Relaxed structures from a DFT study of Al on Ga's site at the perfect basal screw dislocation in GaN (P63mc)

They can include metastable forms and reference structures, such as a clean host or a free molecule. Learned potentials proposed many of the starting structures, and made any amorphous part.

Carriers that the clean core traps (288 Ga and 288 N atoms, charge +2), relaxed in r2SCAN:
576
Lattice="16.6421 -15.5336 1.5917 16.5744 15.5336 -1.592 0 0 12.7345" pbc="T T T"
N 23.269 7.444 -0.686
Ga 10.365 8.083 -0.63
N 12.206 7.449 -0.479
Ga 21.431 8.092 -0.517
N 21.435 10.045 -0.496
Ga 12.21 10.668 -0.49
N 21.431 4.875 -0.407
Ga 12.219 5.5 -0.42
N 17.737 7.458 -0.41
Ga 15.898 8.091 -0.402
N 15.899 10.041 -0.405
Ga 17.739 10.68 -0.399
N 15.905 4.864 -0.316
Ga 17.741 5.509 -0.326
N 17.734 12.631 -0.323
Ga 15.896 13.265 -0.3
N 12.204 2.261 -0.185
Ga 21.403 2.926 -0.246
N 17.725 2.274 -0.137
Ga 15.894 2.916 -0.146
N 15.928 -0.317 0.138
Ga 17.757 0.328 0.114
N 21.447 -0.32 0.203
Ga 12.238 0.316 0.183
N 3.861 2.275 0.208
Ga 29.745 2.914 0.197
N 17.769 -2.902 0.325
Ga 15.931 -2.269 0.302
Ga 23.253 0.35 0.276
N 12.245 -2.915 0.393
Ga 21.462 -2.272 0.419
N 10.428 -0.322 0.379
N 26.002 2.245 0.353
Ga 10.412 -2.27 0.537
N 23.299 -2.893 0.628
Ga 7.604 2.903 0.556
N 7.613 4.852 0.61
Ga 26.051 5.492 0.632
N 10.404 -5.497 0.657
Ga 23.309 -4.849 0.656
N 27.012 -5.499 0.937
Ga 6.699 -4.849 0.939
N 9.431 7.442 0.948
Ga 24.201 8.086 0.885
N 6.69 -2.892 0.966
Ga 24.215 2.904 1.037
N 24.222 4.852 0.984
Ga 9.442 5.49 0.962
Ga 27.02 -2.27 1.057
N 20.501 7.461 1.089
Ga 13.135 8.086 1.121
N 13.137 10.035 1.107
Ga 20.504 10.679 1.112
N 28.853 -2.917 1.201
Ga 4.852 -2.272 1.175
N 27.036 -0.324 1.214
N 9.392 2.245 1.241
N 13.146 4.859 1.196
Ga 20.502 5.513 1.186
N 14.974 7.453 1.189
Ga 18.661 8.095 1.175
N 18.663 10.045 1.184
Ga 14.976 10.675 1.189
Ga 6.641 0.349 1.319
N 18.665 4.871 1.272
Ga 14.982 5.503 1.262
N 14.973 12.625 1.277
Ga 18.658 13.267 1.276
N 4.836 -0.319 1.391
Ga 28.848 0.317 1.41
N 20.47 2.273 1.386
Ga 13.137 2.912 1.397
Ga 18.648 2.922 1.433
N 32.535 -0.317 1.456
Ga 1.147 0.328 1.48
N 14.968 2.27 1.46
N 15.002 -13.263 1.725
N 18.686 -0.316 1.73
Ga 15 0.321 1.713
Ga 20.51 0.339 1.746
Ga 18.679 -12.612 1.753
N 13.175 -0.322 1.79
N 28.812 2.262 1.778
Ga 4.792 2.926 1.84
N 18.698 -10.661 1.913
Ga 15.016 -10.029 1.923
N 15.009 -2.907 1.909
Ga 18.693 -2.267 1.909
Ga 26.987 2.909 1.947
N 13.181 -10.674 1.99
Ga 20.535 -10.021 1.999
N 15.009 -8.079 1.996
Ga 18.695 -7.439 2.01
N 18.699 -5.488 2.002
Ga 15.01 -4.859 1.998
N 20.531 -2.902 2.011
Ga 13.171 -2.273 1.959
N 24.295 -0.312 2.018
Ga 9.44 0.316 1.964
N 6.591 2.243 2.024
N 20.535 -8.072 2.096
Ga 13.169 -7.447 2.065
N 13.172 -5.496 2.08
Ga 20.539 -4.855 2.074
N 9.465 -8.09 2.238
N 9.463 -2.904 2.169
Ga 24.248 -2.257 2.23
N 26.996 4.85 2.184
Ga 6.662 5.489 2.192
Ga 24.235 -7.449 2.3
N 24.243 -5.493 2.269
Ga 9.471 -4.857 2.262
N 7.634 -5.492 2.509
Ga 26.08 -4.858 2.517
Ga 7.638 -2.257 2.548
N 23.269 7.444 2.498
N 26.071 -2.906 2.608
N 10.388 4.849 2.594
Ga 23.272 5.491 2.585
Ga 10.365 8.083 2.553
N 12.206 7.449 2.705
Ga 21.431 8.092 2.667
N 21.435 10.045 2.688
Ga 12.21 10.668 2.693
N 3.921 -2.901 2.766
Ga 29.779 -2.273 2.819
N 7.685 -0.311 2.759
Ga 26.052 0.318 2.814
N 23.2 2.241 2.754
Ga 10.378 2.907 2.831
N 21.431 4.875 2.776
Ga 12.219 5.5 2.764
N 17.737 7.458 2.773
Ga 15.898 8.091 2.781
N 15.899 10.041 2.779
Ga 17.739 10.68 2.785
Ga 21.403 2.926 2.938
N 15.905 4.864 2.868
Ga 17.741 5.509 2.858
N 17.734 12.631 2.86
Ga 15.896 13.265 2.884
N 2.076 -0.315 3.047
N 29.782 -0.322 2.987
Ga 3.9 0.338 3.031
N 12.204 2.261 2.999
N 17.725 2.274 3.047
Ga 15.894 2.916 3.037
Ga 31.608 0.322 3.064
N 17.757 -13.259 3.322
Ga 15.926 -12.617 3.332
N 15.928 -0.317 3.321
Ga 17.757 0.328 3.297
N 21.447 -0.32 3.386
Ga 12.238 0.316 3.367
N 3.861 2.275 3.392
Ga 29.745 2.914 3.38
N 15.938 -10.668 3.501
Ga 17.774 -10.025 3.511
N 17.769 -2.902 3.509
Ga 15.931 -2.269 3.486
Ga 23.253 0.35 3.46
N 26.002 2.245 3.536
N 21.464 -10.657 3.592
Ga 12.253 -10.032 3.605
N 17.772 -8.075 3.595
Ga 15.932 -7.442 3.588
N 15.935 -5.491 3.591
Ga 17.773 -4.854 3.585
N 12.245 -2.915 3.577
Ga 21.462 -2.272 3.603
N 10.428 -0.322 3.563
N 12.24 -8.082 3.664
Ga 21.465 -7.442 3.702
N 21.471 -5.489 3.682
Ga 12.244 -4.866 3.677
Ga 10.412 -2.27 3.721
Ga 7.604 2.903 3.74
Ga 10.399 -7.45 3.816
N 10.404 -5.497 3.841
Ga 23.309 -4.849 3.839
N 23.299 -2.893 3.812
N 7.613 4.852 3.794
Ga 26.051 5.492 3.815
N 23.303 -8.09 3.871
N 27.012 -5.499 4.121
Ga 6.699 -4.849 4.123
N 6.69 -2.892 4.149
Ga 9.442 5.49 4.146
N 9.431 7.442 4.131
Ga 24.202 8.086 4.069
Ga 27.02 -2.27 4.241
Ga 24.215 2.904 4.22
N 24.222 4.852 4.167
N 20.501 7.461 4.273
Ga 13.135 8.086 4.304
N 13.137 10.035 4.29
Ga 20.504 10.679 4.296
N 28.853 -2.917 4.385
Ga 4.852 -2.272 4.358
N 27.036 -0.324 4.397
N 9.392 2.245 4.425
N 13.146 4.859 4.379
Ga 14.982 5.503 4.446
Ga 20.502 5.513 4.369
N 14.974 7.453 4.373
Ga 18.661 8.095 4.359
N 18.663 10.045 4.368
Ga 14.976 10.675 4.372
Ga 6.641 0.349 4.502
N 18.665 4.871 4.455
N 14.973 12.625 4.46
Ga 18.658 13.267 4.46
N 4.836 -0.319 4.574
N 32.535 -0.317 4.639
Ga 28.848 0.317 4.594
N 14.968 2.27 4.644
N 20.47 2.273 4.569
Ga 13.137 2.912 4.581
Ga 18.648 2.922 4.617
Ga 1.147 0.328 4.664
N 15.002 -13.263 4.909
Ga 18.679 -12.612 4.936
N 18.686 -0.316 4.914
Ga 15 0.321 4.896
Ga 20.51 0.339 4.93
N 13.175 -0.322 4.973
N 28.812 2.262 4.962
Ga 4.792 2.926 5.023
N 18.698 -10.661 5.097
Ga 15.016 -10.029 5.107
N 15.009 -2.907 5.093
Ga 13.171 -2.273 5.143
Ga 18.693 -2.267 5.093
Ga 9.44 0.316 5.147
Ga 26.987 2.909 5.131
N 13.181 -10.674 5.174
Ga 20.535 -10.021 5.183
N 15.009 -8.079 5.18
Ga 13.169 -7.447 5.249
Ga 18.695 -7.439 5.194
N 18.699 -5.488 5.185
Ga 15.01 -4.859 5.181
N 20.531 -2.902 5.195
N 24.295 -0.312 5.202
N 6.591 2.243 5.207
N 20.535 -8.072 5.279
N 13.172 -5.496 5.263
Ga 20.539 -4.855 5.257
N 9.465 -8.09 5.422
Ga 9.471 -4.857 5.446
N 9.463 -2.904 5.353
Ga 24.248 -2.257 5.413
N 26.996 4.85 5.367
Ga 6.662 5.489 5.375
Ga 24.235 -7.449 5.483
N 24.243 -5.493 5.452
N 7.634 -5.492 5.693
Ga 26.08 -4.858 5.7
Ga 7.638 -2.257 5.731
N 23.269 7.444 5.682
Ga 10.365 8.083 5.737
N 26.071 -2.906 5.792
N 10.388 4.849 5.777
Ga 23.272 5.491 5.769
N 3.921 -2.901 5.95
N 7.685 -0.311 5.943
N 23.2 2.241 5.938
Ga 12.219 5.5 5.948
N 12.206 7.449 5.889
Ga 21.431 8.092 5.85
N 21.435 10.045 5.871
Ga 12.21 10.668 5.877
Ga 29.779 -2.273 6.003
Ga 26.051 0.318 5.997
Ga 10.378 2.907 6.014
N 21.431 4.875 5.96
Ga 17.741 5.509 6.041
N 17.737 7.458 5.957
Ga 15.898 8.091 5.965
N 15.899 10.041 5.963
Ga 17.739 10.68 5.968
N 17.734 12.631 6.044
Ga 21.403 2.926 6.121
N 15.905 4.864 6.051
Ga 15.896 13.265 6.068
N 2.076 -0.315 6.231
N 29.782 -0.322 6.171
Ga 3.9 0.338 6.215
Ga 31.608 0.322 6.248
N 12.204 2.261 6.183
N 17.725 2.274 6.23
Ga 15.894 2.916 6.221
N 17.757 -13.259 6.506
Ga 15.926 -12.617 6.516
N 15.928 -0.317 6.505
Ga 17.757 0.328 6.481
N 21.447 -0.32 6.57
Ga 12.238 0.316 6.55
Ga 23.253 0.35 6.644
N 3.861 2.275 6.575
Ga 29.745 2.914 6.564
N 15.938 -10.668 6.685
Ga 17.774 -10.025 6.695
N 17.769 -2.902 6.693
Ga 15.931 -2.269 6.669
N 10.428 -0.322 6.747
N 26.002 2.245 6.72
N 21.464 -10.657 6.776
Ga 12.253 -10.032 6.789
N 12.24 -8.082 6.848
N 17.772 -8.075 6.779
Ga 15.932 -7.442 6.771
N 15.935 -5.491 6.774
Ga 17.773 -4.854 6.769
N 12.245 -2.915 6.761
Ga 21.462 -2.272 6.786
Ga 21.465 -7.442 6.885
N 21.471 -5.489 6.865
Ga 12.244 -4.866 6.861
Ga 10.412 -2.27 6.905
Ga 7.604 2.903 6.924
Ga 10.399 -7.45 7
N 10.404 -5.497 7.024
Ga 23.309 -4.849 7.023
N 23.299 -2.893 6.995
N 7.613 4.852 6.977
Ga 26.051 5.492 6.999
N 23.303 -8.09 7.054
N 27.012 -5.499 7.305
Ga 6.7 -4.849 7.306
N 6.69 -2.892 7.333
Ga 9.442 5.49 7.33
N 9.431 7.442 7.315
Ga 24.202 8.086 7.253
Ga 27.02 -2.27 7.424
Ga 24.215 2.904 7.404
N 24.222 4.852 7.351
Ga 4.852 -2.272 7.542
N 20.501 7.461 7.457
Ga 13.135 8.086 7.488
Ga 18.661 8.095 7.542
N 13.137 10.035 7.474
Ga 20.504 10.679 7.479
N 28.853 -2.917 7.568
N 27.036 -0.324 7.581
N 9.392 2.245 7.609
N 13.146 4.859 7.563
N 18.665 4.871 7.639
Ga 14.982 5.503 7.63
Ga 20.502 5.513 7.553
N 14.974 7.453 7.557
N 18.663 10.045 7.551
Ga 14.976 10.675 7.556
N 14.973 12.625 7.644
Ga 18.658 13.267 7.644
Ga 6.641 0.349 7.686
N 4.836 -0.319 7.758
N 32.535 -0.317 7.823
Ga 1.147 0.328 7.848
Ga 28.848 0.317 7.778
N 14.968 2.27 7.827
N 20.47 2.273 7.753
Ga 13.137 2.912 7.764
Ga 18.648 2.922 7.8
N 15.002 -13.263 8.092
Ga 18.679 -12.612 8.12
N 18.686 -0.316 8.098
Ga 15 0.321 8.08
Ga 20.51 0.339 8.114
N 28.812 2.262 8.145
N 13.175 -0.322 8.157
Ga 4.792 2.926 8.207
N 18.698 -10.661 8.28
Ga 15.016 -10.029 8.29
N 15.009 -2.907 8.277
Ga 13.171 -2.273 8.326
Ga 18.693 -2.267 8.276
Ga 9.44 0.316 8.331
Ga 26.987 2.909 8.315
N 13.181 -10.674 8.357
Ga 20.535 -10.021 8.366
N 15.009 -8.079 8.363
Ga 13.169 -7.447 8.432
Ga 18.695 -7.439 8.377
N 13.172 -5.496 8.447
N 18.699 -5.488 8.369
Ga 15.01 -4.859 8.365
Ga 20.539 -4.855 8.441
N 20.531 -2.902 8.379
N 24.295 -0.312 8.385
N 6.591 2.243 8.391
N 20.535 -8.072 8.463
N 9.463 -2.904 8.537
N 9.465 -8.09 8.605
N 24.243 -5.493 8.636
Ga 9.471 -4.857 8.629
Ga 24.248 -2.257 8.597
N 26.996 4.85 8.551
Ga 6.662 5.489 8.559
Ga 24.235 -7.449 8.667
N 7.634 -5.492 8.876
Ga 26.08 -4.858 8.884
Ga 7.638 -2.257 8.915
N 23.269 7.444 8.865
Ga 10.365 8.083 8.921
N 26.071 -2.906 8.976
N 10.388 4.849 8.961
Ga 23.272 5.491 8.953
Ga 21.431 8.092 9.034
N 3.921 -2.901 9.133
N 7.685 -0.311 9.127
N 23.2 2.241 9.121
N 21.431 4.875 9.144
Ga 12.219 5.5 9.131
N 12.206 7.449 9.072
N 17.737 7.458 9.141
Ga 15.898 8.091 9.149
N 15.899 10.041 9.146
N 21.435 10.045 9.055
Ga 12.21 10.668 9.06
Ga 29.779 -2.273 9.186
Ga 26.051 0.318 9.181
Ga 10.378 2.907 9.198
N 15.905 4.864 9.235
Ga 17.741 5.509 9.225
Ga 17.739 10.68 9.152
N 17.734 12.631 9.227
Ga 21.403 2.926 9.305
Ga 15.896 13.265 9.251
N 2.076 -0.315 9.414
N 29.782 -0.322 9.355
Ga 3.9 0.338 9.398
Ga 31.608 0.322 9.432
N 12.204 2.261 9.366
N 17.725 2.274 9.414
Ga 15.894 2.916 9.405
N 17.757 -13.259 9.689
Ga 15.926 -12.617 9.699
N 15.928 -0.317 9.689
Ga 12.238 0.316 9.734
Ga 17.757 0.328 9.664
Ga 29.745 2.914 9.747
N 21.447 -0.32 9.754
Ga 23.253 0.35 9.827
N 3.861 2.275 9.759
N 15.938 -10.668 9.869
Ga 17.774 -10.025 9.878
N 12.245 -2.915 9.944
N 17.769 -2.902 9.876
Ga 15.931 -2.269 9.853
N 10.428 -0.322 9.93
N 26.002 2.245 9.904
N 21.464 -10.657 9.96
Ga 12.253 -10.032 9.973
N 12.24 -8.082 10.031
N 17.772 -8.075 9.962
Ga 15.932 -7.442 9.955
N 15.935 -5.491 9.958
N 21.471 -5.489 10.049
Ga 12.244 -4.866 10.044
Ga 17.773 -4.854 9.952
Ga 21.462 -2.272 9.97
Ga 21.465 -7.442 10.069
Ga 10.412 -2.27 10.088
Ga 7.604 2.903 10.107
N 23.303 -8.09 10.238
Ga 10.399 -7.45 10.183
N 10.404 -5.497 10.208
Ga 23.309 -4.849 10.207
N 23.299 -2.893 10.179
N 7.613 4.852 10.161
Ga 26.051 5.492 10.182
Ga 24.202 8.086 10.436
N 27.012 -5.499 10.488
Ga 6.699 -4.849 10.49
N 6.69 -2.892 10.517
N 24.222 4.852 10.535
Ga 9.442 5.49 10.513
N 9.431 7.442 10.499
Ga 27.02 -2.27 10.608
Ga 24.215 2.904 10.587
N 20.501 7.461 10.64
Ga 4.852 -2.272 10.726
N 13.147 4.859 10.746
Ga 20.502 5.513 10.737
N 14.974 7.453 10.74
Ga 13.135 8.086 10.672
Ga 18.661 8.095 10.726
N 13.137 10.035 10.657
N 18.663 10.045 10.735
Ga 14.976 10.675 10.74
Ga 20.504 10.679 10.663
N 28.853 -2.917 10.752
N 27.036 -0.324 10.765
N 9.392 2.245 10.792
N 18.665 4.871 10.823
Ga 14.982 5.503 10.813
N 14.973 12.625 10.827
Ga 18.658 13.267 10.827
N 4.836 -0.319 10.942
Ga 6.641 0.349 10.869
N 20.47 2.273 10.937
Ga 13.137 2.912 10.948
N 32.535 -0.317 11.006
Ga 1.147 0.328 11.031
Ga 28.848 0.317 10.961
N 14.968 2.27 11.011
Ga 18.648 2.922 10.984
N 15.002 -13.263 11.276
Ga 18.679 -12.612 11.303
N 13.175 -0.322 11.34
N 18.686 -0.316 11.281
Ga 15 0.321 11.263
Ga 20.51 0.339 11.297
N 28.812 2.262 11.329
Ga 4.792 2.926 11.391
N 13.181 -10.674 11.541
N 18.698 -10.661 11.464
Ga 15.016 -10.029 11.474
N 15.009 -8.079 11.547
Ga 15.01 -4.859 11.548
N 15.009 -2.907 11.46
Ga 13.171 -2.273 11.51
Ga 18.693 -2.267 11.46
Ga 9.44 0.316 11.515
Ga 26.987 2.909 11.498
Ga 20.535 -10.021 11.55
N 20.535 -8.072 11.646
Ga 13.169 -7.447 11.616
Ga 18.695 -7.439 11.561
N 13.172 -5.496 11.631
N 18.699 -5.488 11.553
Ga 20.539 -4.855 11.625
N 20.531 -2.902 11.562
N 24.295 -0.312 11.569
N 6.591 2.243 11.575
N 9.463 -2.904 11.72
N 26.996 4.85 11.735
Ga 6.662 5.489 11.743
N 9.465 -8.09 11.789
N 24.243 -5.493 11.82
Ga 9.471 -4.857 11.813
Ga 24.248 -2.257 11.781
Ga 24.235 -7.449 11.851
N 7.634 -5.492 12.06
Ga 26.08 -4.858 12.068
Ga 7.638 -2.257 12.098
N 10.388 4.849 12.145
Ga 23.272 5.491 12.136
N 26.071 -2.906 12.159
N 3.921 -2.901 12.317
N 7.685 -0.311 12.31
N 23.2 2.241 12.305
Ga 29.779 -2.273 12.37
Ga 26.051 0.318 12.365
Ga 10.378 2.907 12.381
N 29.782 -0.322 12.538
N 2.076 -0.315 12.598
Ga 3.9 0.338 12.582
Ga 31.608 0.322 12.615
N 17.757 -13.259 12.873
Ga 15.926 -12.617 12.883
N 15.938 -10.668 13.052
N 21.464 -10.657 13.143
Ga 17.774 -10.025 13.062
N 17.772 -8.075 13.146
Ga 15.932 -7.442 13.138
N 15.935 -5.491 13.142
Ga 17.773 -4.854 13.136
Ga 12.253 -10.032 13.156
N 12.24 -8.082 13.215
N 21.471 -5.489 13.233
Ga 12.244 -4.866 13.228
Ga 21.465 -7.442 13.253
N 23.303 -8.09 13.422
Ga 10.399 -7.45 13.367
